Relaxed structures: NaZnH3

In NaZnH3, a fraction x of the Na atoms was replaced by Cu. Every composition used one cell of 10 atoms with 2 of these sites, and the atoms and the lattice relaxed.

NaZnH3 (Pm-3m), relaxed in PBE (VASP):
{"group": "Pm-3m", "cell": {"a": 3.685}, "sites": [["H", "3c", 0, 0.5, 0.5], ["Na", "1a", 0, 0, 0], ["Zn", "1b", 0.5, 0.5, 0.5]]}

CuZnH3 (Pm-3m), relaxed in PBE (VASP):
{"group": "Pm-3m", "cell": {"a": 3.525}, "sites": [["Cu", "1a", 0, 0, 0], ["H", "3c", 0, 0.5, 0.5], ["Zn", "1b", 0.5, 0.5, 0.5]]}
